Relaxed structures from a DFT study of an O vacancy in a stack of amorphous HfO2 between W(110) electrodes

They can include metastable forms and reference structures, such as a clean host or a free molecule. Learned potentials proposed many of the starting structures, and made any amorphous part.

A periodic cell (Hf52O103W80), relaxed in r2SCAN:
235
Lattice="10.3903 0 0 -0.9665 10.9352 0 0.1414 0.2053 28.308" pbc="T T T"
W 7.872 0.475 0.118
W 2.546 1.874 0.112
W -0.128 2.652 0.114
W 4.901 3.924 0.08
W 7.363 5.89 0.115
W 4.424 9.427 0.147
W 1.782 10.111 0.102
W 5.156 1.198 0.167
W 6.101 4.952 2.234
W 3.45 5.669 2.216
W 0.791 6.347 2.158
W 8.547 7.019 2.223
W 5.864 7.688 2.213
W 0.524 9.076 2.18
W 8.282 9.725 2.227
W 3.938 0.194 2.322
W 1.271 0.87 2.272
W 9 1.539 2.272
W 6.378 2.244 2.281
W 3.708 2.936 2.284
W 1.032 3.61 2.253
W 8.775 4.277 2.273
W 3.187 8.37 2.253
W 5.629 10.42 2.288
W 7.806 0.531 4.506
W 5.147 1.21 4.524
W 2.484 1.907 4.508
W -0.161 2.57 4.513
W 7.557 3.265 4.511
W 4.912 3.943 4.499
W 2.241 4.639 4.466
W -0.408 5.305 4.475
W 7.317 5.992 4.455
W 4.663 6.67 4.466
W 1.988 7.372 4.463
W -0.659 8.041 4.453
W 7.07 8.727 4.459
W 4.412 9.407 4.487
W 1.741 10.105 4.502
W -0.896 10.775 4.493
W 3.701 2.904 6.744
W 1.068 3.586 6.74
W 8.783 4.276 6.706
W 3.444 5.667 6.719
W 0.807 6.354 6.695
W 8.512 7.017 6.66
W 5.849 7.684 6.674
W 3.167 8.395 6.72
W 0.562 9.059 6.737
W 8.267 9.767 6.706
W 5.62 10.457 6.712
W 3.916 0.201 6.761
W 1.279 0.872 6.777
W 8.982 1.583 6.761
W 6.384 2.222 6.801
W 6.133 4.939 6.757
W 2.301 4.708 8.847
W 9.949 5.309 8.839
W 9.617 7.93 8.838
W 7.052 8.748 8.832
W -0.864 10.814 8.806
W 4.903 3.943 8.891
W 7.332 5.93 8.865
W 4.597 6.8 8.873
W 4.485 9.448 8.851
W 5.116 1.201 9.005
W -0.089 2.656 9
W 2.019 7.384 9.034
W 1.703 10.086 9.02
W 7.808 0.507 9.097
W 2.549 1.88 9.129
W 7.698 3.201 9.21
O 5.66 5.515 10.15
O 8.305 8.614 10.521
O 1.067 2.342 10.847
O 1.798 8.761 10.762
O 4.009 1.644 10.946
O 8.08 0.412 11.151
O 7.666 3.044 11.257
Hf 0.603 5.226 11.486
Hf -0.196 8.815 11.456
Hf 3.73 9.113 11.577
Hf 9.481 1.839 11.663
Hf 6.045 1.73 11.783
Hf 6.864 9.363 11.913
Hf 2.325 1.154 12.036
Hf 5.423 5.775 12.14
O 5.442 7.883 12.119
O -0.492 10.798 12.064
O 2.476 5.281 12.236
O -0.07 6.918 12.263
O 5.033 10.515 12.338
O 5.398 3.685 12.567
O 9.889 3.833 12.574
O 7.255 5.672 12.585
O 2.388 10.501 12.776
O 8.572 8.61 12.966
O 2.952 7.933 13.147
O 7.582 1.879 13.351
O 2.535 2.576 13.42
Hf 7.784 3.908 13.447
O 0.055 1.561 13.699
O 7.179 10.352 13.683
O 5.127 1.493 13.852
O 0.447 9.008 13.87
Hf 2.576 6.116 14.02
O 4.651 5.715 14.135
Hf 9.544 7.268 14.228
Hf 9.14 10.462 14.189
O 0.584 5.61 14.279
Hf 0.724 3.401 14.429
Hf 2.375 9.371 14.426
Hf 4.335 3.235 14.466
Hf 6.644 0.432 14.632
O 9.111 3.615 15.003
O 6.427 3.822 15.035
O 8.108 6.018 14.994
O 2.605 4.369 15.134
O 4.269 9.912 15.208
O 8.992 8.857 15.521
Hf 6.034 5.974 15.697
O 2.892 7.529 15.688
O 6.194 8.03 15.734
O 8.605 0.183 15.908
O 3.484 2.071 16.072
O 0.828 0.749 16.152
O 1.495 9.58 16.316
O -0.168 6.762 16.395
O 6.424 1.359 16.533
O 0.616 3.715 16.551
O 4.702 4.331 16.566
Hf 9.272 4.948 16.555
Hf 4.457 8.583 16.822
Hf 7.631 9.116 16.904
O 7.232 5.166 17.139
Hf 2.629 0.625 17.15
Hf 9.658 1.279 17.227
Hf 6.356 3.257 17.221
Hf 2.692 3.976 17.247
Hf 1.385 7.665 17.175
O 8.495 2.992 17.575
O 5.244 6.717 17.598
O 2.117 5.857 17.843
O 5.847 9.647 17.796
O 3.343 10.467 17.755
O 2.1 2.321 18.241
O 7.961 7.676 18.255
O 8.473 10.443 18.262
Hf 5.962 0.454 18.42
O 3.219 8.118 18.469
O 5.189 2.308 18.622
O 9.2 5.394 18.74
Hf 6.743 6.123 18.967
O 0.783 8.176 19.015
O 3.678 4.396 19.134
O 1.2 11.011 19.162
O 9.93 1.68 19.349
O 6.781 4.111 19.43
Hf 9.045 3.58 19.648
Hf 3.304 6.327 19.585
O 7.414 0.888 19.747
Hf 9.472 7.345 19.706
Hf 2.551 9.63 19.756
O 0.717 3.797 19.97
Hf 1.592 1.872 20.172
O 4.136 10.821 20.199
O 5.203 6.278 20.306
Hf 8.175 10.827 20.303
Hf 4.905 3.409 20.411
O 9.126 9.061 20.7
O 7.628 6.823 20.752
O 3.453 2.035 20.984
O 2.351 5.875 21.191
O 3.815 8.297 21.154
O -0.201 6.459 21.285
O 6.532 9.616 21.291
O 0.547 0.415 21.382
O 9.083 4.22 21.489
O 1.6 9.549 21.547
Hf 6.447 0.523 21.68
O 6.21 2.506 21.725
Hf 0.866 4.771 21.79
Hf 5.745 7.775 21.76
O 8.513 1.082 22.041
O 1.327 2.75 22.267
O 4.284 4.046 22.318
Hf -0.249 9.374 22.443
Hf 8.519 5.904 22.665
O 4.682 0.207 22.765
O 6.452 6.128 22.916
Hf 10.193 1.482 23.025
Hf 3.074 9.241 23.016
Hf 3.47 2.146 23.159
O 9.237 7.764 23.244
Hf 5.972 4.075 23.456
O 4.953 8.506 23.5
O 7.937 4.075 23.689
O -0.001 5.269 23.659
O 9.116 10.54 23.766
O 1.12 8.799 23.896
O 2.097 0.948 24.131
O 5.258 2.306 24.31
O 10.139 2.543 24.706
O 2.817 3.509 24.691
O 2.113 6.49 24.82
Hf 0.208 7.095 24.827
O 6.334 10.89 24.878
O 3.115 9.667 24.999
O 8.588 6.149 25.069
O 5.453 4.887 25.19
Hf 9.13 4.175 25.431
Hf 3.467 5.362 25.66
Hf 4.992 9.228 25.653
Hf 1.132 10.17 25.65
Hf 8.184 10.185 25.709
Hf 6.425 1.528 25.819
Hf 1.533 2.354 25.836
O 7.009 8.501 25.769
Hf 6.698 6.473 25.886
O -0.528 8.836 25.881
O 4.699 7.153 26.001
O 7.609 3.116 26.117
O 0.434 0.418 26.174
O 2.86 0.893 26.699
O 0.483 4.179 26.667
O 4.435 10.993 26.769
O 0.462 6.921 26.987
W 7.716 3.396 28.221
W 4.724 6.944 28.231
W -0.558 8.348 28.151
W 2.461 4.71 28.264
W -0.289 5.483 28.272
W 2.125 7.538 28.265
W 7.183 8.868 28.277
W -0.79 11.096 28.27

A periodic cell (Hf52O103W80), relaxed in r2SCAN:
235
Lattice="10.3903 0 0 -0.9665 10.9352 0 0.1414 0.2053 28.308" pbc="T T T"
W 7.908 0.455 0.113
W 2.581 1.853 0.111
W -0.093 2.636 0.112
W 4.935 3.902 0.071
W 7.398 5.876 0.107
W 4.461 9.41 0.141
W 1.82 10.094 0.09
W 5.195 1.18 0.157
W 0.831 6.329 2.145
W 1.07 3.59 2.249
W 6.142 4.934 2.225
W 3.488 5.652 2.203
W 8.582 7.006 2.213
W 5.902 7.674 2.205
W 3.228 8.354 2.242
W 0.56 9.063 2.169
W 8.317 9.713 2.228
W 3.976 0.177 2.317
W 1.309 0.853 2.268
W 9.035 1.523 2.27
W 6.415 2.224 2.276
W 3.748 2.915 2.274
W 8.811 4.261 2.267
W 5.668 10.404 2.288
W 2.281 4.615 4.444
W 7.342 5.975 4.441
W 2.03 7.355 4.444
W -0.626 8.027 4.429
W 7.839 0.513 4.512
W 5.184 1.186 4.525
W 2.512 1.885 4.51
W -0.134 2.549 4.506
W 7.594 3.239 4.511
W 4.946 3.921 4.485
W -0.377 5.284 4.458
W 4.706 6.654 4.456
W 7.106 8.714 4.468
W 4.455 9.392 4.487
W 1.78 10.089 4.486
W -0.869 10.762 4.498
W 0.858 6.316 6.632
W 8.541 6.994 6.633
W 3.729 2.883 6.725
W 1.096 3.568 6.736
W 8.816 4.259 6.698
W 6.168 4.926 6.74
W 3.493 5.635 6.686
W 5.9 7.684 6.704
W 3.222 8.365 6.691
W 0.599 9.074 6.681
W 8.289 9.765 6.727
W 3.943 0.174 6.756
W 1.292 0.864 6.779
W 9.028 1.548 6.792
W 6.41 2.198 6.788
W 5.663 10.419 6.754
W 9.719 7.94 8.632
W 2.329 4.672 8.829
W -0.395 5.297 8.845
W 4.936 3.93 8.864
W 7.395 5.943 8.862
W 4.638 6.752 8.861
W 2.063 7.302 8.916
W 4.531 9.412 8.915
W 1.742 10.039 8.917
W 5.075 1.182 8.981
W -0.101 2.673 8.996
W 7.186 8.673 9.011
W -0.874 10.792 8.982
W 7.783 0.478 9.077
W 2.542 1.89 9.135
W 7.67 3.177 9.203
O 5.734 5.475 10.118
O 1.487 8.386 10.618
O 1.013 2.374 10.784
O 3.829 1.62 10.891
O 7.822 8.476 11.1
O 7.737 0.44 11.219
O 7.505 3.037 11.227
Hf -0.527 8.794 11.266
O -0.762 10.901 11.296
Hf 3.357 8.784 11.391
Hf 9.293 1.816 11.574
Hf 0.602 5.289 11.569
Hf 5.825 1.675 11.761
Hf 5.087 5.646 12.033
Hf 6.321 9.429 11.958
Hf 2.003 1.076 12.078
O 2.108 10.315 12.084
O 2.672 5.666 12.166
O -0.402 6.884 12.193
O 5.027 7.721 12.171
O 5.169 3.528 12.526
O 9.79 3.839 12.51
O 4.561 10.346 12.523
O 6.927 5.601 12.603
O 2.38 2.721 13.304
O -0.653 9.055 13.303
O -0.018 1.511 13.441
O 7.412 1.893 13.358
Hf 7.65 3.986 13.456
O 2.551 8.202 13.53
O 7.186 10.157 13.671
O 4.864 1.298 13.908
O 0.679 5.531 13.926
O 4.546 5.542 14.101
Hf 2.624 6.256 14.089
Hf 2.772 10.165 14.061
O 1.965 0.112 14.158
Hf 0.662 3.436 14.345
Hf 9.65 7.191 14.252
Hf 4.159 3.185 14.397
Hf 9.346 10.621 14.484
Hf 6.835 0.487 14.687
O 8.272 5.923 14.794
O 9.046 3.542 14.97
O 6.243 3.787 15.056
O 2.508 4.374 15.17
O 4.496 10.008 15.241
O 9.115 8.805 15.645
O 8.643 0.214 15.869
Hf 5.486 6.018 15.89
O 3.46 7.061 15.923
O 6.125 7.952 15.904
O 3.449 2.067 16.074
O 0.064 6.581 16.122
O 2.023 9.376 16.108
O 0.745 0.619 16.323
O 0.52 3.699 16.515
Hf 9.168 4.925 16.49
O 6.514 1.388 16.585
O 4.557 4.378 16.747
Hf 4.292 8.771 16.812
Hf 7.576 9.06 16.904
O 7.093 5.28 17.027
Hf 2.636 0.612 17.122
Hf 1.46 7.63 17.108
Hf 6.3 3.306 17.195
Hf 9.594 1.314 17.334
Hf 2.55 4.007 17.289
O 8.458 3.057 17.56
O 5.812 9.674 17.817
O 3.377 10.574 17.799
O 2.048 5.875 17.957
O 5.122 6.75 17.989
O 2.029 2.277 18.192
O 7.923 7.677 18.251
O 8.316 10.483 18.297
Hf 6.037 0.521 18.474
O 3.058 8.188 18.498
O 0.492 8.286 18.649
O 5.208 2.354 18.651
O 9.149 5.433 18.676
Hf 6.749 6.097 19
O 3.549 4.345 19.189
O 1.239 11.026 19.167
O 9.923 1.71 19.377
O 6.824 4.092 19.374
Hf 9.046 3.627 19.635
Hf 3.444 6.367 19.565
Hf 9.45 7.385 19.661
O 7.442 0.968 19.828
Hf 2.638 9.725 19.777
O 0.726 3.831 19.929
Hf 1.636 1.906 20.176
O 4.206 10.853 20.244
Hf 4.927 3.571 20.423
Hf 8.187 10.845 20.359
O 5.249 5.915 20.489
O 9.157 9.085 20.696
O 7.602 6.89 20.756
O 3.48 2.079 20.996
O 3.968 8.232 21.042
O 2.397 5.947 21.16
O -0.173 6.509 21.234
O 6.573 9.658 21.347
O 0.613 0.425 21.376
O 9.07 4.294 21.449
O 1.669 9.453 21.516
Hf 6.501 0.592 21.739
O 6.224 2.571 21.741
Hf 0.92 4.838 21.727
Hf 5.812 7.756 21.775
O 8.576 1.118 22.096
O 1.336 2.802 22.241
O 4.286 4.05 22.401
Hf -0.196 9.359 22.428
Hf 8.573 5.917 22.681
O 4.702 0.195 22.766
Hf 10.295 1.485 23.048
O 6.523 6.15 22.993
Hf 3.137 9.22 23.023
Hf 3.521 2.169 23.146
O 9.283 7.777 23.247
Hf 6.026 4.071 23.466
O 4.989 8.481 23.494
O 0.061 5.302 23.615
O 8 4.08 23.699
O 9.176 10.52 23.757
O 1.176 8.799 23.885
O 2.095 0.972 24.101
O 5.319 2.288 24.304
O 10.187 2.554 24.718
O 2.862 3.501 24.71
O 2.17 6.495 24.827
Hf 0.265 7.092 24.823
O 6.368 10.872 24.861
O 3.16 9.665 24.983
O 8.659 6.148 25.075
O 5.502 4.86 25.213
Hf 9.171 4.17 25.446
Hf 1.162 10.172 25.634
Hf 3.516 5.347 25.658
Hf 5.036 9.217 25.663
Hf 8.226 10.173 25.688
Hf 6.474 1.512 25.819
Hf 1.579 2.355 25.839
O 7.051 8.492 25.763
Hf 6.745 6.46 25.869
O -0.483 8.829 25.872
O 4.75 7.14 25.995
O 7.65 3.106 26.116
O 0.467 0.411 26.168
O 2.901 0.885 26.68
O 0.539 4.179 26.677
O 4.47 10.981 26.762
O 0.501 6.911 26.984
W -0.52 8.335 28.149
W 7.752 3.38 28.216
W 4.765 6.926 28.222
W 2.496 4.688 28.254
W -0.25 5.471 28.272
W 2.165 7.526 28.254
W 7.221 8.854 28.266
W -0.753 11.082 28.264

A periodic cell (Hf52O103W80), relaxed in r2SCAN:
235
Lattice="10.3903 0 0 -0.9665 10.9352 0 0.1414 0.2053 28.308" pbc="T T T"
W 7.877 0.485 0.132
W 2.552 1.888 0.115
W -0.118 2.663 0.121
W 4.907 3.936 0.084
W 7.367 5.897 0.122
W 4.425 9.441 0.146
W 1.785 10.124 0.104
W 5.162 1.21 0.166
W 6.109 4.967 2.241
W 3.453 5.685 2.222
W 0.795 6.362 2.163
W 8.552 7.04 2.228
W 5.868 7.704 2.216
W 0.527 9.095 2.186
W 8.287 9.743 2.238
W 3.941 0.211 2.325
W 1.276 0.886 2.282
W 9.006 1.557 2.28
W 6.383 2.261 2.286
W 3.715 2.952 2.288
W 1.035 3.624 2.261
W 8.78 4.294 2.282
W 3.19 8.386 2.256
W 5.637 10.434 2.291
W 7.812 0.55 4.514
W 5.152 1.23 4.526
W 2.483 1.924 4.52
W -0.158 2.587 4.524
W 7.566 3.279 4.525
W 4.915 3.962 4.504
W 2.243 4.659 4.473
W -0.405 5.325 4.484
W 7.32 6.013 4.462
W 4.668 6.687 4.468
W 1.987 7.394 4.473
W -0.657 8.063 4.462
W 7.077 8.747 4.47
W 4.417 9.425 4.489
W 1.744 10.124 4.508
W -0.893 10.796 4.51
W 3.915 0.228 6.749
W 3.707 2.935 6.747
W 1.074 3.614 6.748
W 8.791 4.3 6.713
W 3.446 5.69 6.726
W 0.805 6.381 6.705
W 8.513 7.036 6.675
W 5.852 7.701 6.68
W 3.173 8.415 6.715
W 8.276 9.794 6.729
W 5.621 10.475 6.709
W 1.28 0.9 6.802
W 9.003 1.586 6.801
W 6.389 2.241 6.807
W 6.138 4.959 6.767
W 0.553 9.098 6.754
W 9.6 7.954 8.845
W 7.036 8.769 8.837
W 4.469 9.461 8.839
W 4.905 3.97 8.902
W 2.296 4.745 8.861
W 9.966 5.338 8.872
W 7.34 5.928 8.881
W 4.601 6.825 8.881
W 5.103 1.223 8.988
W -0.086 2.712 8.993
W 2.013 7.406 9.032
W 1.751 10.097 8.985
W -0.833 10.818 8.97
W 7.791 0.492 9.101
W 2.556 1.928 9.11
W 7.692 3.223 9.227
O 5.646 5.546 10.157
O 8.208 8.482 10.548
O 1.728 8.813 10.721
O 1.091 2.421 10.787
O 3.939 1.614 10.911
O 8.038 0.387 11.132
O 7.615 3.035 11.218
O -0.595 10.874 11.266
Hf -0.296 8.799 11.477
Hf 9.473 1.79 11.586
Hf 0.578 5.174 11.598
Hf 3.653 9.125 11.613
Hf 5.98 1.751 11.799
Hf 6.803 9.337 11.935
Hf 2.236 1.109 12.023
O 5.396 7.872 12.088
Hf 5.324 5.752 12.182
O 2.425 5.269 12.274
O 4.977 10.526 12.285
O 0.03 6.934 12.381
O 5.237 3.657 12.492
O 9.855 3.701 12.583
O 7.146 5.593 12.628
O 2.353 10.474 12.717
O 8.54 8.669 12.985
O 2.942 7.891 13.099
O 7.539 1.869 13.325
O 0.201 1.297 13.41
O 2.493 2.539 13.41
Hf 7.834 3.887 13.508
O 0.293 9.367 13.65
O 7.032 10.293 13.729
O 5.071 1.507 13.812
Hf 2.399 6.16 14.105
O 4.591 5.671 14.154
O 0.469 5.335 14.27
Hf 8.98 10.416 14.29
Hf 4.278 3.283 14.415
Hf 9.751 7.266 14.354
Hf 2.193 9.24 14.4
Hf 0.743 3.252 14.486
Hf 6.512 0.415 14.635
O 6.392 3.786 15.016
O 8.186 5.85 14.951
O 9.124 3.337 15.05
O 2.55 4.338 15.151
O 4.191 9.887 15.162
O 9.082 8.825 15.606
Hf 6.009 5.965 15.686
O 3.109 7.433 15.747
O 6.237 8.006 15.748
O 8.628 0.158 15.912
O 0.817 0.864 16.05
O 3.493 2.077 16.058
O 1.467 9.585 16.289
O 6.396 1.332 16.519
Hf 9.234 4.845 16.529
O -0.231 6.624 16.504
O 0.594 3.625 16.613
O 4.682 4.354 16.564
Hf 4.454 8.593 16.792
Hf 7.639 9.099 16.941
Hf 1.403 7.599 17.029
Hf 2.624 0.619 17.095
O 7.203 5.136 17.128
Hf 9.661 1.329 17.206
Hf 6.307 3.239 17.187
Hf 2.686 3.961 17.25
O 8.434 2.962 17.602
O 5.275 6.719 17.644
O 3.334 10.471 17.725
O 2.13 5.835 17.825
O 5.871 9.668 17.79
O 2.134 2.292 18.239
O 8.502 10.466 18.246
O 7.96 7.681 18.29
Hf 5.951 0.442 18.421
O 3.218 8.118 18.439
O 5.192 2.306 18.626
O 9.139 5.364 18.765
O 0.773 8.168 18.903
Hf 6.767 6.1 18.973
O 3.681 4.379 19.126
O 1.175 10.993 19.123
O 9.933 1.683 19.337
O 6.786 4.091 19.472
Hf 3.342 6.331 19.536
O 7.41 0.88 19.747
Hf 9.007 3.561 19.666
Hf 9.519 7.327 19.654
Hf 2.511 9.612 19.693
O 0.714 3.784 19.965
Hf 1.6 1.868 20.151
O 4.118 10.793 20.184
O 5.221 6.223 20.331
Hf 8.187 10.815 20.275
Hf 4.917 3.432 20.405
O 9.15 9.048 20.666
O 7.64 6.821 20.774
O 3.459 2.037 20.978
O 2.356 5.877 21.131
O 3.843 8.278 21.157
O -0.188 6.466 21.275
O 6.549 9.613 21.289
O 0.555 0.408 21.373
O 9.102 4.214 21.505
O 1.605 9.512 21.514
Hf 6.445 0.512 21.648
O 6.195 2.496 21.747
Hf 0.883 4.776 21.759
Hf 5.763 7.761 21.752
O 8.518 1.088 22.023
O 1.341 2.748 22.268
O 4.28 4.048 22.331
Hf -0.243 9.366 22.409
Hf 8.529 5.913 22.639
O 4.677 0.205 22.753
O 6.461 6.131 22.942
Hf 10.192 1.489 22.999
Hf 3.087 9.233 22.981
Hf 3.481 2.145 23.133
O 9.242 7.769 23.244
Hf 5.975 4.078 23.453
O 4.974 8.517 23.505
O 7.942 4.077 23.691
O 0.008 5.278 23.654
O 9.139 10.548 23.759
O 1.131 8.807 23.876
O 2.124 0.952 24.148
O 5.261 2.31 24.32
O 10.157 2.54 24.698
O 2.823 3.519 24.696
O 2.125 6.501 24.825
Hf 0.217 7.101 24.814
O 6.351 10.895 24.888
O 3.121 9.665 24.988
O 8.606 6.158 25.088
O 5.465 4.884 25.203
Hf 9.145 4.177 25.402
Hf 4.995 9.233 25.632
Hf 1.147 10.186 25.617
Hf 3.475 5.36 25.652
Hf 8.208 10.184 25.685
Hf 6.431 1.539 25.81
Hf 1.547 2.362 25.827
O 7.024 8.513 25.813
Hf 6.71 6.473 25.885
O -0.508 8.844 25.873
O 4.714 7.159 26.005
O 7.645 3.1 26.125
O 0.44 0.422 26.181
O 2.865 0.894 26.71
O 0.478 4.183 26.669
O 4.452 10.998 26.768
O 0.472 6.931 26.993
W 7.723 3.409 28.224
W 4.729 6.964 28.232
W -0.547 8.357 28.159
W 2.474 4.725 28.271
W -0.284 5.496 28.275
W 2.132 7.556 28.268
W 7.192 8.875 28.268
W -0.789 11.11 28.27

A periodic cell (Hf52O103W80), relaxed in r2SCAN:
235
Lattice="10.3903 0 0 -0.9665 10.9352 0 0.1414 0.2053 28.308" pbc="T T T"
W 7.881 0.462 0.144
W 2.556 1.864 0.123
W -0.11 2.642 0.129
W 4.914 3.915 0.09
W 7.374 5.877 0.126
W 1.79 10.101 0.108
W 5.168 1.188 0.174
W 4.431 9.418 0.152
W 6.114 4.944 2.248
W 3.46 5.662 2.23
W 0.801 6.339 2.171
W 8.558 7.015 2.237
W 5.875 7.681 2.225
W 0.532 9.071 2.193
W 8.294 9.719 2.246
W 3.947 0.186 2.333
W 1.283 0.862 2.289
W 9.012 1.532 2.287
W 6.389 2.238 2.295
W 3.721 2.929 2.296
W 1.042 3.601 2.27
W 8.786 4.271 2.289
W 3.196 8.362 2.264
W 5.642 10.411 2.3
W 7.82 0.523 4.522
W 5.158 1.205 4.535
W 2.489 1.899 4.527
W -0.152 2.561 4.53
W 7.571 3.255 4.531
W 4.921 3.937 4.513
W 2.25 4.634 4.481
W -0.398 5.299 4.493
W 7.327 5.988 4.472
W 4.675 6.662 4.479
W 1.993 7.369 4.482
W -0.651 8.038 4.472
W 7.083 8.722 4.48
W 4.423 9.401 4.499
W 1.75 10.098 4.516
W -0.886 10.769 4.518
W 8.795 4.271 6.717
W 3.451 5.662 6.738
W 0.809 6.354 6.716
W 8.518 7.011 6.685
W 5.862 7.675 6.693
W 3.178 8.386 6.721
W 8.283 9.764 6.747
W 5.63 10.445 6.716
W 3.917 0.208 6.761
W 1.289 0.875 6.803
W 9.01 1.558 6.805
W 6.395 2.212 6.814
W 3.715 2.907 6.758
W 1.086 3.582 6.758
W 6.143 4.932 6.776
W 0.559 9.071 6.767
W 4.485 9.436 8.832
W 4.904 3.931 8.914
W 2.295 4.71 8.875
W 9.966 5.3 8.866
W 7.34 5.904 8.885
W 4.606 6.793 8.889
W 9.605 7.919 8.878
W 7.053 8.738 8.872
W 5.107 1.185 9.008
W -0.069 2.68 8.991
W 2.026 7.381 9.044
W 1.759 10.079 8.988
W -0.825 10.798 8.97
W 7.8 0.466 9.107
W 2.564 1.898 9.202
W 7.684 3.197 9.211
O 5.647 5.512 10.166
O 8.225 8.459 10.609
O 1.791 8.805 10.719
O 1.141 2.31 10.806
O 3.898 1.625 10.902
O 8.062 0.392 11.127
O 7.593 3.018 11.207
O -0.669 10.877 11.248
Hf -0.224 8.843 11.421
Hf 9.463 1.835 11.55
Hf 0.517 5.276 11.58
Hf 3.776 9.122 11.592
Hf 5.948 1.733 11.795
Hf 6.918 9.385 12.011
O 5.515 7.902 12.144
Hf 2.134 0.945 12.202
Hf 5.387 5.802 12.179
O 2.342 5.232 12.289
O 5.106 10.521 12.343
O 0.083 7.042 12.433
O 5.291 3.684 12.517
O 9.82 3.785 12.533
O 7.219 5.629 12.582
O 2.617 10.488 12.594
O 2.97 7.918 13.074
O 8.769 8.783 13.068
O 7.514 1.866 13.325
O 0.11 1.445 13.391
O 2.475 2.468 13.465
Hf 7.771 3.881 13.476
O 0.507 10.132 13.565
O 5.057 1.519 13.822
O 7.116 10.307 13.816
O 4.581 5.694 14.12
Hf 2.364 6.224 14.072
O 0.412 5.405 14.267
Hf 2.253 9.345 14.337
Hf 0.697 3.344 14.406
Hf 4.252 3.299 14.395
Hf 9.622 7.228 14.365
Hf 9.062 10.577 14.399
Hf 6.532 0.438 14.623
O 9.079 3.411 14.997
O 6.359 3.814 15.021
O 8.119 5.894 14.97
O 2.519 4.377 15.106
O 4.189 9.901 15.145
O 9.138 8.878 15.604
Hf 5.922 5.968 15.72
O 3.118 7.435 15.735
O 6.218 8 15.795
O 8.635 0.24 15.994
O 0.798 0.802 16.029
O 3.468 2.117 16.097
O 1.511 9.611 16.241
O 6.348 1.352 16.506
O 0.546 3.625 16.547
Hf 9.186 4.85 16.525
O -0.277 6.628 16.5
O 4.641 4.38 16.561
Hf 4.428 8.628 16.796
Hf 7.648 9.133 16.938
Hf 1.372 7.624 16.974
Hf 2.616 0.612 17.087
O 7.161 5.149 17.133
Hf 6.274 3.246 17.186
Hf 2.617 3.941 17.21
Hf 9.723 1.363 17.278
O 8.43 2.963 17.589
O 5.217 6.726 17.726
O 3.338 10.476 17.713
O 2.104 5.846 17.766
O 5.872 9.703 17.767
O 1.945 2.267 18.176
O 7.928 7.703 18.285
O 8.527 10.468 18.279
Hf 5.938 0.47 18.422
O 3.166 8.124 18.411
O 5.185 2.331 18.647
O 9.093 5.38 18.771
O 0.717 8.203 18.839
Hf 6.759 6.094 18.987
O 3.584 4.318 19.082
O 1.204 11.017 19.128
O 9.889 1.695 19.399
O 6.792 4.079 19.46
Hf 3.355 6.309 19.454
Hf 9.501 7.35 19.633
Hf 8.965 3.571 19.681
Hf 2.51 9.607 19.689
O 7.397 0.876 19.752
O 0.686 3.8 19.949
Hf 1.589 1.884 20.153
O 4.102 10.793 20.176
Hf 8.166 10.807 20.302
Hf 4.897 3.547 20.416
O 5.188 6.023 20.368
O 9.136 9.044 20.684
O 7.591 6.844 20.77
O 3.44 2.092 20.973
O 2.337 5.891 21.046
O 3.875 8.247 21.108
O -0.215 6.482 21.261
O 6.526 9.615 21.308
O 0.561 0.405 21.378
O 9.08 4.234 21.507
O 1.611 9.471 21.503
Hf 6.427 0.537 21.638
O 6.164 2.524 21.727
Hf 0.875 4.799 21.725
Hf 5.752 7.741 21.753
O 8.504 1.095 22.039
O 1.313 2.766 22.26
O 4.26 4.065 22.372
Hf -0.239 9.359 22.415
O 4.664 0.198 22.736
Hf 8.53 5.917 22.659
Hf 10.192 1.488 23.004
O 6.463 6.12 22.959
Hf 3.097 9.223 22.978
Hf 3.474 2.157 23.125
O 9.243 7.771 23.256
Hf 5.98 4.068 23.464
O 4.968 8.491 23.497
O 0.015 5.288 23.639
O 7.948 4.066 23.703
O 9.139 10.541 23.759
O 1.142 8.798 23.875
O 2.117 0.954 24.142
O 5.265 2.29 24.313
O 10.16 2.532 24.706
O 2.825 3.508 24.706
O 2.134 6.491 24.832
Hf 0.227 7.09 24.819
O 6.351 10.88 24.907
O 3.133 9.666 24.974
O 8.612 6.145 25.088
O 5.472 4.86 25.22
Hf 9.144 4.163 25.416
Hf 4.999 9.217 25.645
Hf 1.153 10.177 25.617
Hf 3.48 5.345 25.661
Hf 8.214 10.166 25.686
Hf 6.422 1.526 25.814
Hf 1.551 2.35 25.832
O 7.026 8.496 25.805
Hf 6.714 6.457 25.891
O -0.5 8.832 25.873
O 4.719 7.142 26.008
O 7.655 3.07 26.133
O 0.443 0.406 26.184
O 2.87 0.879 26.71
O 0.483 4.164 26.678
O 4.451 10.98 26.777
O 0.474 6.913 26.997
W 7.729 3.386 28.234
W 4.735 6.941 28.239
W -0.542 8.336 28.166
W 2.481 4.704 28.278
W -0.276 5.476 28.283
W 2.138 7.533 28.274
W 7.198 8.854 28.278
W -0.783 11.088 28.275
